Relaxed structures: amorphous SiO2/HfO2 with an oxide layer of 75% Sr and 25% Yb

Each slab has the added oxide between SiO2 below and HfO2 above. Learned potentials melted, quenched and relaxed it. DFT then relaxed only its middle, for up to 12 steps.

A slab (Hf24O105Si24Sr6Yb2), relaxed in r2SCAN:
161
Lattice="10.5 0 0 0 10.5 0 0 0 29" pbc="T T F"
O 4.412 6.795 5.226
O 7.144 5.593 5.327
O 6.762 8.245 5.365
O 9.366 8.758 5.374
O 7.743 0.365 5.56
O 1.712 7.989 5.556
Si 6.051 6.814 5.741
O 9.973 4.476 5.808
O 1.966 5.513 5.762
Si 2.872 6.86 5.946
Si 7.913 9.271 5.954
O 7.751 3.126 6.105
Si 8.308 4.665 6.131
O 5.55 1.588 6.235
Si 0.274 8.526 6.194
Si 7.18 1.645 6.435
Si 0.908 4.649 6.668
O 0.64 10.018 6.685
O 3.124 0.401 6.786
O 1.903 3.441 7.191
Si 4.538 0.977 7.353
O 5.881 6.712 7.353
O 10.245 7.582 7.393
O 8.402 5.485 7.528
O 3.268 7.054 7.524
O 7.734 9.245 7.603
Si 1.796 0.036 7.656
O 4.245 4.676 7.728
O 7.498 1.3 8.013
O 0.429 5.288 8.1
Si 4.544 6.226 8.111
Si 3.195 3.532 8.203
Si 9.655 6.299 8.178
O 5.365 10.351 8.204
O 4.045 2.17 8.311
O 1.057 1.199 8.55
Si 6.973 10.341 8.562
O 2.264 9.379 8.701
O 8.961 6.627 9.602
O 9.449 0.163 9.681
O 4.714 6.218 9.71
O 3.13 4.039 9.793
Si 0.281 1.104 9.964
O 7.072 9.966 10.104
O 5.903 3.756 10.238
Sr 8.089 2.865 10.33
Si 4.62 4.669 10.438
Si 2.335 9.59 10.389
O 0.027 2.553 10.541
O 1.169 0.099 10.867
Si 8.509 10.071 10.904
O 3.693 10.232 11.041
Si 9.208 6.977 11.176
O 2.173 8.205 11.216
O 0.253 6.565 11.281
O 8.87 8.561 11.402
O 8.42 0.802 11.889
Sr 1.796 3.813 11.931
O 4.437 5.079 11.96
O 3.709 2.25 12.246
Sr 4.462 7.501 12.208
O 8.418 6.08 12.286
Si 1.299 7.271 12.319
Si 3.71 0.672 12.454
O 8.273 3.444 12.659
O 2.329 6.14 12.767
O 5.115 0.175 13.148
Sr 5.691 3.491 13.151
O 2.384 0.233 13.305
Si 8.62 4.838 13.421
O 0.577 7.889 13.591
Yb 8.733 1.474 13.884
O 10.239 4.752 13.863
O 0.873 2.376 13.959
O 7.563 10.102 14.176
O 10.333 0.114 14.389
Si 6.153 0.358 14.429
Si 1.306 0.761 14.417
O 4.07 7.918 14.449
O 6.692 1.889 14.545
O 7.611 5.023 14.653
Si 0.252 3.566 14.955
Sr 9.106 8.521 15.041
Sr 2.129 6.538 15.106
O 9.39 3.01 15.619
O 2.022 0.714 15.829
O 1.494 4.184 15.777
O 5.445 10.404 15.791
O 6.769 7.759 15.951
Hf 4.922 8.409 16.093
Yb 7.811 4.4 16.826
O 3.825 6.843 17.079
O 8.982 6.232 17.23
O 8.58 9.378 17.461
O 6.439 2.334 17.617
O 3.389 2.403 17.578
O 3.449 9.374 17.554
O 0.833 2.309 17.713
O 6.4 5.757 17.72
O 1.252 5.983 17.708
O 0.923 9.266 17.665
Hf 2.211 0.66 17.825
Hf 2.038 3.95 17.806
Hf 7.162 0.466 17.871
Hf 7.452 7.548 17.898
O 6.065 9.241 17.904
Hf 2.286 7.733 18.181
O 9.04 4.058 18.643
O 8.834 0.851 18.943
O 3.647 4.414 18.912
Hf 4.904 2.524 19.03
Hf 10.089 5.933 18.985
Hf 9.998 9.413 19.06
Hf 10.05 2.431 19.216
Hf 4.998 5.883 19.152
O 3.666 0.697 19.326
O 8.946 7.63 19.336
Hf 4.67 9.444 19.3
O 0.867 0.578 19.576
O 6.157 0.633 19.595
O 0.922 4.131 19.573
O 6.213 7.554 19.641
O 3.643 7.653 19.592
O 6.008 4.123 19.713
O 0.875 7.641 19.65
O 4.98 2.388 21.276
O 10.234 2.387 21.252
O 4.979 5.887 21.274
O 10.232 5.886 21.252
O 4.979 9.387 21.275
O 10.232 9.386 21.252
O 2.262 2.38 21.461
O 7.507 2.389 21.459
O 2.26 5.882 21.458
O 7.506 5.887 21.46
O 2.261 9.383 21.461
O 7.504 9.388 21.462
Hf 1.147 0.632 21.739
Hf 1.147 4.131 21.737
Hf 1.146 7.633 21.737
Hf 6.391 0.638 21.757
Hf 6.391 4.137 21.758
Hf 6.391 7.636 21.757
Hf 8.984 2.386 22.839
Hf 8.984 5.885 22.839
Hf 8.983 9.386 22.839
Hf 3.727 2.381 22.859
Hf 3.726 5.881 22.856
Hf 3.727 9.381 22.858
O 5.022 0.635 23.231
O 10.274 0.636 23.207
O 5.022 4.135 23.233
O 10.277 4.133 23.207
O 5.022 7.633 23.232
O 10.276 7.637 23.206
O 2.579 0.631 23.279
O 7.836 0.639 23.274
O 2.579 4.131 23.274
O 7.837 4.138 23.275
O 2.579 7.631 23.275
O 7.837 7.636 23.273

A slab (Hf24O105Si24Sr6Yb2), relaxed in r2SCAN:
161
Lattice="10.5 0 0 0 10.5 0 0 0 29" pbc="T T F"
O 4.008 6.889 5.216
O 1.86 5.415 5.343
O 0.987 2.714 5.354
O 1.375 8.033 5.4
O 0.278 0.039 5.547
O 5.607 4.732 5.587
O 6.736 7.254 5.601
Si 2.464 6.873 5.813
O 9.162 8.438 5.754
O 5.872 1.86 5.937
Si 5.41 6.345 5.91
Si 0.933 4.253 5.976
O 9.908 4.815 6.081
Si 0.179 8.973 6.053
Si 1.073 1.298 6.206
O 6.916 9.828 6.2
O 2.594 0.757 6.427
Si 6.163 3.413 6.404
O 7.766 3.491 6.422
Si 7.649 8.38 6.392
Si 6.219 0.589 6.934
Si 8.824 4.387 7.222
O 2.664 7.051 7.433
O 1.383 4.031 7.505
O 5.21 6.527 7.509
O 4.829 0.07 7.63
O 0.527 1.597 7.736
O 0.377 8.959 7.652
Si 3.307 0.58 7.882
O 5.564 3.476 7.904
O 8.032 5.595 7.902
O 7.292 1.156 8.046
O 7.77 8.082 8.002
Si 3.836 6.4 8.36
O 3.392 2.081 8.505
Si 0.557 3.048 8.484
O 9.531 3.603 8.462
O 3.46 4.846 8.483
Si 4.21 3.451 8.768
O 2.446 10.055 8.844
Si 7.976 6.807 8.945
Si 1.034 9.328 9.078
Si 7.225 0.801 9.653
O 9.367 6.828 9.727
O 4.152 7.067 9.811
O 0.161 10.441 9.874
O 1.042 3.1 10.011
O 6.789 6.664 10.006
O 1.135 8.034 10.046
O 8.066 9.913 10.025
O 4.6 3.481 10.306
O 8.608 1.678 10.439
O 5.997 0.976 10.587
Si 9.352 0.118 10.743
Si 0.074 7.021 10.777
Si 5.43 6.976 10.842
O 0.817 5.594 10.993
O 7.12 3.801 11.228
Si 0.727 3.999 11.359
Si 5.51 3.882 11.557
Si 8.306 2.811 11.724
O 5.278 5.556 11.731
O 9.68 3.666 11.815
O 5.694 8.107 11.919
O 9.968 7.592 12.154
O 9.523 10.403 12.284
O 1.776 3.665 12.488
Sr 6.462 10.351 12.839
O 4.952 3.211 12.865
O 7.929 1.999 13.019
Sr 7.382 6.608 13.239
Sr 3.411 5.311 13.434
O 1.556 9.568 13.528
Sr 2.988 1.902 13.551
Hf 10.069 8.982 13.678
O 8.049 8.785 14.16
O 3.245 7.592 14.446
Si 2.681 9.086 14.56
O 3.933 10.21 14.641
O 10.464 7.46 14.944
O 8.408 4.95 14.958
Sr 9.047 2.466 15.089
O 3.381 3.679 15.143
O 5.651 6.068 15.061
O 9.943 10.365 15.368
O 0.428 4.14 15.535
Hf 9.939 5.881 15.937
O 2.075 1.451 16.036
O 6.946 0.467 16.18
O 2.151 9.278 16.156
O 6.827 3.108 16.302
Hf 6.884 5.183 16.323
Yb 4.08 6.939 16.34
Yb 8.188 9.136 16.279
Hf 2.1 3.709 16.509
Hf 3.665 0.191 16.686
O 8.159 6.818 16.681
Hf 0.639 0.121 16.941
O 2.564 5.66 16.962
Si 6.545 1.734 17.114
O 4.577 8.905 17.436
O 4.914 1.623 17.529
O 10.103 1.697 17.599
O 5.373 5.81 17.647
O 9.904 9.144 17.716
O 10.393 5.51 17.865
O 2.6 0.468 18.355
O 7.349 1.722 18.533
O 2.532 3.259 18.534
O 7.546 4.564 18.455
O 7.265 9.242 18.483
Hf 5.468 8.92 19.2
Hf 9.116 1.884 19.295
Hf 3.746 1.952 19.325
Hf 9.095 5.475 19.319
Sr 2.09 5.612 19.343
Hf 6.008 5.429 19.43
Hf 8.953 8.71 19.424
O 7.569 6.885 19.635
O 9.731 0.088 19.928
O 4.885 0.156 19.915
O 4.96 3.664 19.898
O 9.898 3.657 19.919
O 4.848 7.118 19.91
O 10.187 7.16 19.934
O 3.481 1.879 21.545
O 8.731 1.882 21.533
O 3.481 5.378 21.545
O 8.735 5.384 21.53
O 3.477 8.886 21.545
O 8.731 8.892 21.53
O 0.762 1.883 21.736
O 6.009 1.88 21.739
O 0.763 5.38 21.732
O 6.009 5.383 21.731
O 0.76 8.884 21.738
O 6.006 8.883 21.732
Hf 4.892 0.132 22.028
Hf 10.146 0.135 22.018
Hf 4.895 3.631 22.025
Hf 10.148 3.631 22.015
Hf 4.894 7.132 22.025
Hf 10.15 7.132 22.014
Hf 2.232 1.879 23.131
Hf 7.486 1.881 23.121
Hf 2.231 5.377 23.129
Hf 7.485 5.383 23.115
Hf 2.23 8.881 23.131
Hf 7.484 8.883 23.117
O 3.528 0.131 23.506
O 6.338 0.13 23.55
O 8.78 0.135 23.494
O 3.529 3.627 23.501
O 6.339 3.635 23.546
O 8.779 3.633 23.486
O 1.087 7.129 23.547
O 3.529 7.13 23.501
O 6.34 7.134 23.545
O 8.782 7.135 23.483
O 1.085 0.133 23.552
O 1.084 3.632 23.552

A slab (Hf24O105Si24Sr6Yb2), relaxed in r2SCAN:
161
Lattice="10.5 0 0 0 10.5 0 0 0 29" pbc="T T F"
O 7.545 0.778 5.195
O 10.329 0.141 5.311
O 1.851 8.677 5.423
O 4.796 1.503 5.539
O 2.401 5.958 5.641
O 2.276 0.732 5.689
O 6.737 3.185 5.707
Si 8.825 0.057 5.923
O 4.416 7.71 5.924
O 8.548 8.969 5.918
Si 6.364 1.635 5.952
Si 1.202 10.078 6.016
O 6.147 5.694 6.119
Si 2.773 7.508 6.076
O 2.776 3.269 6.199
Si 3.366 1.736 6.306
Si 2.027 4.667 6.608
O 0.393 4.509 6.655
Si 6.69 4.343 6.819
O 9.346 6.672 6.859
Si 5.548 6.995 6.88
Si 8.456 7.984 7.184
O 8.212 4.478 7.362
O 6.854 7.806 7.392
O 8.913 0.657 7.455
O 6.475 1.238 7.534
Si 9.656 5.201 7.47
O 0.888 9.844 7.606
O 2.497 7.604 7.676
O 3.584 1.217 7.821
O 5.593 3.934 7.961
O 2.55 5.073 8.096
O 4.798 6.534 8.24
Si 7.773 1.135 8.517
O 9.142 8.653 8.488
Si 3.217 6.475 8.586
Si 0.05 9.358 8.909
O 10.115 5.268 9.018
O 7.674 2.59 9.283
Si 3.507 1.088 9.404
Si 6.501 3.766 9.425
O 7.507 0.007 9.624
O 0.625 7.923 9.612
O 10.34 0.073 9.949
O 4.883 0.45 9.903
O 7.218 5.117 9.932
O 3.171 2.557 9.973
O 2.368 0.159 10.147
Si 10.412 6.51 10.12
O 3.133 6.642 10.191
O 5.493 3.428 10.634
Si 6.219 10.233 10.58
O 8.993 6.817 10.822
O 5.834 8.778 10.974
Si 0.996 0.318 11.09
Si 4.02 3.156 11.203
Si 7.867 5.71 11.333
O 0.949 5.867 11.263
Si 2.563 5.903 11.563
O 3.183 4.42 11.729
Sr 3.597 8.949 11.665
O 6.496 0.756 11.859
O 1.063 9.403 11.917
O 0.765 1.56 12.029
O 8.779 4.589 12.106
O 4.138 2.073 12.404
O 6.813 6.315 12.365
Sr 8.776 1.588 12.787
O 3.173 6.8 12.771
Si 5.364 1.103 13.025
Si 0.413 8.987 13.392
O 0.002 7.374 13.523
O 4.638 10.258 13.492
Hf 9.986 5.231 13.641
O 9.607 9.857 13.707
Yb 5.345 6.468 13.84
O 6.264 1.966 14.031
Sr 1.859 2.647 14.109
O 1.379 5.014 14.052
O 9.742 3.254 14.291
O 1.754 9.073 14.333
O 5.095 4.556 14.397
Yb 1.938 6.95 14.865
O 9.299 5.646 15.406
Sr 8.718 8.194 15.407
O 3.811 2.042 15.495
Hf 5.406 3.077 15.553
O 3.941 7.089 15.587
O 6.515 7.083 15.577
Sr 3.644 10.019 15.685
O 10.105 1.222 16.101
Hf 9.245 3.003 16.206
O 7.208 2.216 16.402
O 0.54 7.39 16.437
Hf 5.288 6.632 17.038
O 0.415 3.711 17.131
O 5.151 4.567 17.309
Hf 10.192 5.78 17.321
O 8.45 4.482 17.511
O 8.515 9.851 17.519
O 5.371 10.338 17.528
O 1.928 10.485 17.514
Hf 10.362 0.53 17.917
Hf 7.068 0.85 17.884
O 1.481 5.687 18.227
O 3.976 7.763 18.191
O 8.966 1.892 18.432
O 3.631 2.187 18.523
O 6.544 7.771 18.463
O 9.431 7.109 18.62
Si 2.613 0.94 18.677
Sr 1.575 7.989 18.892
O 1.2 1.747 19.026
O 6.499 2.334 19.088
Hf 1.427 3.896 19.052
Hf 5.083 9.09 19.094
Hf 4.942 3.673 19.162
Hf 8.384 8.61 19.193
Hf 8.214 3.633 19.252
O 10.11 9.785 19.567
O 3.291 10.271 19.642
O 10.109 4.474 19.69
O 3.244 4.606 19.735
O 6.614 4.797 19.73
O 6.849 10.087 19.689
O 1.445 3.524 21.329
O 4.947 3.523 21.326
O 8.449 3.526 21.325
O 1.438 8.775 21.322
O 4.948 8.774 21.322
O 8.458 8.775 21.322
O 1.446 0.802 21.516
O 4.947 0.799 21.517
O 8.449 0.802 21.513
O 1.444 6.05 21.518
O 4.945 6.048 21.518
O 8.446 6.051 21.514
Hf 3.193 4.934 21.811
Hf 6.696 4.935 21.808
Hf 10.194 4.933 21.809
Hf 3.194 10.188 21.805
Hf 6.699 10.187 21.803
Hf 10.197 10.183 21.807
Hf 1.446 2.268 22.911
Hf 4.947 2.271 22.908
Hf 8.449 2.269 22.907
Hf 1.443 7.522 22.906
Hf 4.946 7.521 22.905
Hf 8.448 7.521 22.904
O 3.196 1.122 23.332
O 6.698 1.122 23.331
O 10.196 1.118 23.334
O 3.196 3.564 23.284
O 6.698 3.563 23.279
O 10.192 3.561 23.283
O 3.195 6.375 23.334
O 6.696 6.373 23.332
O 10.193 6.37 23.334
O 3.192 8.814 23.273
O 6.699 8.814 23.273
O 10.197 8.813 23.284

A slab (Hf24O105Si24Sr6Yb2), relaxed in r2SCAN:
161
Lattice="10.5 0 0 0 10.5 0 0 0 29" pbc="T T F"
O 3.939 5.173 5.234
O 6.318 6.711 5.211
O 8.316 8.392 5.39
O 9.181 1.003 5.531
O 1.421 1.264 5.465
O 1.202 4.577 5.53
O 3.978 0.631 5.666
O 8.992 4.563 5.728
O 10.44 6.802 5.737
O 5.67 9.144 5.698
O 0.269 9.429 5.666
O 6.534 1.057 5.89
Si 5.37 5.598 5.903
Si 0.126 0.5 6.049
Si 6.825 8.054 5.973
O 6.305 4.277 6.059
Si 2.709 4.539 6.122
Si 9.786 8.22 6.096
Si 10.389 5.257 6.21
Si 5.329 0.082 6.34
Si 2.78 1.459 6.334
O 3.137 3.019 6.419
Si 7.97 1.132 6.613
Si 7.769 4.099 6.718
O 8.038 2.604 7.248
O 4.993 6.322 7.304
O 2.613 5.385 7.506
O 7.034 8.044 7.602
O 0.086 0.824 7.661
O 9.595 8.329 7.712
O 8.042 10.459 7.725
O 2.591 0.856 7.835
O 10.423 5.112 7.845
O 5.168 0.045 7.963
O 7.86 4.992 8.068
Si 3.793 6.082 8.347
Si 8.206 8.943 8.29
Si 1.27 0.757 8.762
Si 9.235 4.966 8.937
O 4.5 4.827 9.197
O 4.948 2.216 9.378
Si 5.143 0.579 9.517
O 1.183 2.158 9.602
O 3.548 7.088 9.558
O 9.473 6.335 9.791
O 1.308 10.063 9.848
O 8.309 8.761 9.868
O 9.243 3.801 10.069
Si 4.59 3.534 10.184
O 3.809 0.027 10.302
O 6.417 0.233 10.351
Si 8.649 7.378 10.723
O 3.148 3.415 10.93
Yb 5.28 6.306 10.863
Si 1.77 2.595 11.051
Si 2.429 10.273 11.086
O 7.228 6.81 11.172
O 5.619 4.159 11.261
Sr 1.429 6.972 11.49
O 0.758 3.671 11.736
Si 9.607 3.682 11.685
O 2.002 1.194 11.856
O 9.638 7.884 11.862
Sr 7.984 10.229 11.956
O 2.326 9.078 12.114
O 9.102 2.256 12.317
O 8.957 4.829 12.597
O 4.517 6.517 12.733
Sr 6.803 3.794 13.243
O 7.156 8.722 13.661
O 0.937 6.829 13.948
Sr 8.905 6.968 13.931
O 9.74 10.295 13.918
O 7.102 1.507 14.086
Hf 9.23 1.57 14.253
Si 4.543 6.528 14.329
Sr 1.448 9.418 14.428
O 3.242 5.635 14.805
O 5.893 5.663 14.914
O 4.702 7.944 15.066
Si 1.679 6.088 15.175
O 0.286 2.244 15.255
Hf 6.474 8.961 15.358
O 8.299 3.015 15.736
O 5.197 0.146 15.801
O 0.969 4.764 15.764
Hf 6.562 1.765 16.01
O 5.437 3.476 16.066
O 7.683 7.613 16.228
O 2.532 10.404 16.223
O 7.711 0.001 16.26
O 1.904 7.236 16.325
Si 5.803 5.026 16.45
Hf 10.085 3.435 16.632
Si 3.938 10.438 16.888
Sr 3.014 3.518 17.065
O 4.544 5.621 17.351
O 6.994 5.231 17.524
O 9.662 5.383 17.705
O 4.366 9.012 17.728
O 4.194 1.323 17.777
O 9.575 1.695 17.792
O 6.901 1.891 18.047
Hf 8.384 6.976 17.973
Hf 3.004 7.087 17.972
O 9.309 8.875 18.046
Hf 8.292 0.216 18.155
O 0.954 3.28 18.244
O 2.159 5.451 18.677
O 1.81 8.026 19.096
O 1.338 0.207 19.24
O 6.839 7.336 19.176
O 6.724 10.274 19.303
Hf 5.391 1.6 19.376
Hf 0.251 1.801 19.432
Hf 0.303 5.192 19.368
Yb 5.634 5.42 19.375
Hf 5.406 8.823 19.515
Hf 0.277 9.053 19.487
O 4.69 3.468 19.746
O 9.712 6.957 19.828
O 4.302 7.06 19.826
O 4.32 0.001 20.04
O 9.393 0.199 19.967
O 9.706 3.597 20.03
O 0.281 1.801 21.57
O 5.531 1.802 21.573
O 0.281 5.311 21.568
O 5.531 5.307 21.572
O 0.283 8.808 21.569
O 5.532 8.808 21.572
O 3.004 1.811 21.766
O 8.253 1.812 21.766
O 3.004 5.311 21.767
O 8.252 5.311 21.764
O 3.004 8.81 21.765
O 8.255 8.809 21.765
Hf 4.119 0.06 22.055
Hf 9.369 0.061 22.053
Hf 4.118 3.561 22.059
Hf 9.367 3.562 22.055
Hf 4.119 7.062 22.056
Hf 9.369 7.061 22.053
Hf 1.533 1.808 23.155
Hf 6.784 1.808 23.157
Hf 1.532 5.31 23.154
Hf 6.784 5.31 23.157
Hf 1.533 8.809 23.154
Hf 6.785 8.809 23.156
O 0.24 0.06 23.526
O 5.491 0.061 23.528
O 0.241 3.562 23.524
O 5.49 3.56 23.53
O 0.24 7.062 23.526
O 5.49 7.064 23.528
O 2.681 0.06 23.579
O 7.932 0.059 23.579
O 2.681 3.56 23.582
O 7.932 3.562 23.582
O 2.681 7.06 23.58
O 7.932 7.058 23.581

A slab (Hf24O105Si24Sr6Yb2), relaxed in r2SCAN:
161
Lattice="10.5 0 0 0 10.5 0 0 0 29" pbc="T T F"
O 1.486 5.811 5.136
O 1.448 0.438 5.43
O 2.027 2.975 5.392
O 0.643 8.482 5.493
O 9.312 0.175 5.811
O 3.98 1.221 5.808
Si 1.259 4.335 5.85
O 10.128 4.132 5.889
O 6.756 0.891 5.973
Si 1.515 7.2 6.046
Si 2.407 1.551 6.126
O 5.111 9.277 6.054
Si 0.287 9.986 6.052
O 3.102 7.544 6.259
Si 5.26 0.381 6.378
Si 8.188 0.898 6.785
Si 4.492 8.036 6.937
O 8.543 2.497 7.112
Si 9.067 4.085 7.145
O 7.865 5.227 7.066
O 5.612 6.841 7.133
O 1.867 4.511 7.353
O 0.76 6.857 7.452
O 0.387 9.993 7.675
O 2.063 1.444 7.756
Si 6.961 6.324 7.931
O 5.217 0.581 7.979
O 8.077 10.421 8.13
Si 0.943 5.465 8.273
O 10.018 4.666 8.396
O 7.754 7.709 8.364
O 4.125 8.691 8.394
Si 0.948 0.635 8.677
Si 7.737 9.176 9.104
Si 4.861 9.972 9.087
O 10.259 1.605 9.279
O 6.639 5.514 9.291
O 1.593 5.569 9.733
O 6.247 9.359 9.672
O 1.579 10.234 9.861
O 8.357 3.569 10.053
O 4.191 0.16 10.354
Si 9.636 2.604 10.444
O 8.741 9.372 10.36
Si 7.147 4.58 10.521
O 3.175 3.567 10.64
O 0.453 3.455 10.842
Si 1.766 4.364 10.804
O 5.853 3.68 10.894
Si 1.778 9.551 11.322
Si 4.473 3.399 11.633
O 9.087 1.814 11.729
O 2.473 8.18 11.703
O 7.517 5.527 11.767
Si 9.179 9.237 11.906
Si 4.168 0.376 11.969
O 0.288 9.481 12.027
O 2.531 0.24 12.22
O 1.814 5.074 12.249
O 4.509 1.936 12.293
O 8.947 7.678 12.271
O 4.233 4.393 12.913
O 5.043 10.015 12.948
Si 7.916 6.554 12.993
O 8.63 10.23 13.074
Si 8.761 1.392 13.287
Sr 0.564 6.889 13.318
Si 2.733 4.603 13.536
O 6.717 7.443 13.58
Sr 4.256 7.771 13.591
O 10.223 1.805 14.038
O 2.104 3.17 14.016
O 8.881 5.819 14.038
O 7.515 1.899 14.094
Sr 1.408 10.419 14.381
O 2.656 5.846 14.501
Si 0.729 2.801 14.901
Sr 5.322 1.156 15.025
O 0.656 8.367 15.103
O 3.442 9.7 15.284
O 0.115 4.168 15.387
Yb 7.062 8.385 15.605
O 5.03 7.407 16.046
O 1.358 1.845 16.055
Yb 8.78 5.011 16.217
O 7.321 6.46 16.168
O 8.783 9.177 16.639
O 5.882 9.917 16.724
Sr 1.846 5.311 16.754
Hf 0.129 8.51 16.942
Hf 4.019 8.9 16.937
O 6.996 4.201 17.254
O 9.847 6.633 17.333
O 4.139 4.842 17.374
Hf 5.818 5.937 17.393
O 2.234 7.666 17.415
O 4.006 2.158 17.722
O 0.621 10.328 17.897
Hf 2.06 1.558 17.954
O 9.391 3.825 18.102
O 3.337 10.367 18.222
Sr 7.871 0.07 18.412
O 1.859 3.535 18.484
O 7.297 7.208 18.69
O 4.447 7.436 18.667
Hf 4.113 3.834 19.116
O 0.456 8.174 19.111
Hf 7.46 3.744 19.177
O 5.979 2.312 19.309
Hf 9.349 6.971 19.323
Hf 4.718 0.76 19.389
O 5.821 5.093 19.398
Hf 2.25 7.167 19.392
O 0.61 5.71 19.54
O 0.755 1.57 19.627
Hf 0.1 3.632 19.616
O 5.889 9.572 19.695
Hf 5.878 7.646 19.945
O 8.617 2.275 20.037
O 8.934 9.058 20.048
Hf 0.557 10.06 19.958
O 3.342 2.005 20.106
O 8.501 5.309 20.119
O 3.194 5.473 20.074
O 2.448 9.031 20.205
O 4.603 0.257 21.675
O 9.85 0.266 21.664
O 4.607 3.759 21.673
O 9.851 3.764 21.667
O 4.607 7.251 21.678
O 9.854 7.26 21.668
O 2.076 0.252 21.86
O 7.322 0.267 21.867
O 2.076 3.751 21.861
O 7.324 3.769 21.872
O 2.08 7.25 21.866
O 7.325 7.263 21.871
Hf 3.192 2.003 22.153
Hf 8.438 2.016 22.152
Hf 3.194 5.5 22.156
Hf 8.44 5.515 22.156
Hf 3.193 9.003 22.158
Hf 8.437 9.016 22.151
Hf 0.603 0.254 23.247
Hf 5.854 0.262 23.261
Hf 0.604 3.752 23.251
Hf 5.853 3.762 23.263
Hf 0.605 7.252 23.252
Hf 5.856 7.259 23.265
O 4.56 2.011 23.63
O 9.81 2.012 23.624
O 4.557 5.503 23.638
O 9.808 5.51 23.629
O 4.556 9.009 23.637
O 9.807 9.015 23.622
O 1.752 2 23.674
O 7.003 2.013 23.683
O 1.749 5.499 23.675
O 7.002 5.515 23.689
O 1.748 9.002 23.675
O 6.999 9.013 23.68

A slab (Hf24O105Si24Sr6Yb2), relaxed in r2SCAN:
161
Lattice="10.5 0 0 0 10.5 0 0 0 29" pbc="T T F"
O 3.78 10.468 5.128
O 1.109 0.936 5.207
O 9.047 0.356 5.417
O 6.567 9.819 5.387
O 8.426 7.992 5.545
Si 2.573 0.771 5.888
Si 8.095 9.594 5.919
Si 10.237 1.318 6.042
O 6.473 6.124 6.044
O 10.096 2.97 6.052
Si 5.128 10.182 6.052
O 3.135 2.263 6.226
O 8.878 5.301 6.291
Si 7.968 6.648 6.401
O 5.051 3.951 6.571
O 5.435 1.147 6.734
O 4.681 8.892 6.937
Si 4.541 2.48 7.022
Si 9.962 4.317 7.014
Si 5.628 5.337 7.194
O 0.673 5.413 7.293
O 2.347 10.496 7.323
O 8.275 9.634 7.532
O 10.433 0.871 7.596
O 2.32 7.533 7.712
O 4.578 6.407 7.802
O 7.896 7.128 7.97
Si 3.906 7.888 7.951
Si 0.96 6.769 8.187
O 10.276 7.886 8.175
Si 1.273 0.52 8.427
O 6.603 4.826 8.393
O 9.624 3.639 8.461
Si 8.754 8.41 8.483
O 4.354 2.448 8.629
O 1.85 1.883 9.12
O 4 8.511 9.453
O 0.98 10.001 9.596
Si 3.14 2.712 9.663
O 1.112 6.292 9.739
O 2.801 4.274 9.928
Si 6.812 4.308 9.944
O 8.535 8.614 10.036
Si 9.535 3.572 10.058
O 6.699 2.687 10.223
O 8.351 4.652 10.431
O 9.157 2.108 10.617
Si 1.585 5.059 10.731
O 0.403 3.943 10.758
O 5.868 5.072 11.001
Si 3.655 8.259 11.011
O 3.641 2.113 11.082
O 7.595 0.191 11.247
Si 1.121 9.902 11.186
Si 7.673 1.827 11.286
O 3.967 6.747 11.391
O 2.07 8.585 11.372
Si 8.504 9.376 11.465
O 10.148 9.66 11.771
O 4.585 9.232 11.915
O 1.75 0.62 12.009
O 1.649 5.591 12.212
Si 4.954 5.737 12.166
Si 2.961 1.59 12.424
Sr 0.056 7.223 12.619
O 8.213 8.427 12.695
O 7.506 2.305 12.786
O 4.109 4.506 12.827
O 4.105 0.866 13.325
O 2.371 2.709 13.444
O 5.79 6.312 13.398
Si 4.332 9.737 13.437
Sr 6.994 4.206 13.977
O 3.003 9.036 14.011
Si 3.394 3.844 14.102
O 5.528 9.698 14.523
Sr 8.464 9.521 14.869
O 4.588 3.136 14.977
O 0.381 7.717 14.972
O 0.241 0.012 15.185
O 2.477 4.627 15.179
Sr 5.266 7.415 15.486
Hf 1.673 9.251 15.528
Yb 5.169 1.139 15.613
Sr 0.812 2.283 15.553
O 10.017 4.346 15.914
Yb 0.951 5.963 16.034
O 3.038 0.529 16.079
O 7.154 4.175 16.268
O 2.71 7.475 16.259
O 7.522 7.781 16.305
O 7.234 0.727 16.364
Sr 3.761 4.119 17.283
Hf 8.62 4.199 17.407
O 9.784 2.22 17.645
O 4.751 1.868 17.695
O 9.907 6.258 17.672
O 1.646 9.415 17.683
O 4.719 6.333 17.772
O 4.287 9.344 17.938
Hf 8.293 0.854 17.987
O 1.996 2.472 18.037
Hf 8.352 7.568 17.993
O 9.266 9.469 17.951
Hf 3.015 0.633 18.098
O 1.969 5.71 18.15
Hf 3.052 7.601 18.189
O 7.502 2.752 18.625
O 7.577 5.629 18.594
O 6.82 7.943 19.245
O 6.824 0.399 19.29
Hf 0.448 2.268 19.325
Hf 0.356 9.432 19.344
Hf 5.766 2.259 19.386
Hf 0.446 6.074 19.407
Hf 5.809 6.052 19.381
Hf 5.521 9.412 19.487
O 1.597 0.542 19.607
O 1.61 7.781 19.624
O 4.917 4.151 19.686
O 10.146 4.166 19.713
O 4.331 0.677 19.915
O 9.615 0.722 19.858
O 9.619 7.661 19.887
O 4.376 7.628 19.953
O 0.354 2.417 21.521
O 5.607 2.417 21.527
O 0.357 5.913 21.52
O 5.606 5.919 21.528
O 0.356 9.414 21.521
O 5.61 9.414 21.526
O 3.081 2.42 21.723
O 8.327 2.418 21.715
O 3.08 5.921 21.722
O 8.329 5.921 21.714
O 3.079 9.422 21.723
O 8.331 9.418 21.715
Hf 4.195 0.67 22.015
Hf 9.444 0.67 22.003
Hf 4.196 4.171 22.012
Hf 9.444 4.169 22.001
Hf 4.193 7.672 22.014
Hf 9.445 7.669 22.002
Hf 1.608 2.419 23.108
Hf 6.861 2.417 23.109
Hf 1.607 5.917 23.108
Hf 6.863 5.919 23.109
Hf 1.606 9.418 23.109
Hf 6.863 9.416 23.109
O 0.315 0.668 23.476
O 2.755 0.67 23.538
O 5.569 0.668 23.484
O 8.01 0.668 23.531
O 0.314 4.169 23.476
O 2.756 4.169 23.535
O 5.568 4.171 23.484
O 8.008 4.169 23.528
O 0.314 7.669 23.476
O 2.753 7.669 23.537
O 5.567 7.674 23.483
O 8.011 7.667 23.532
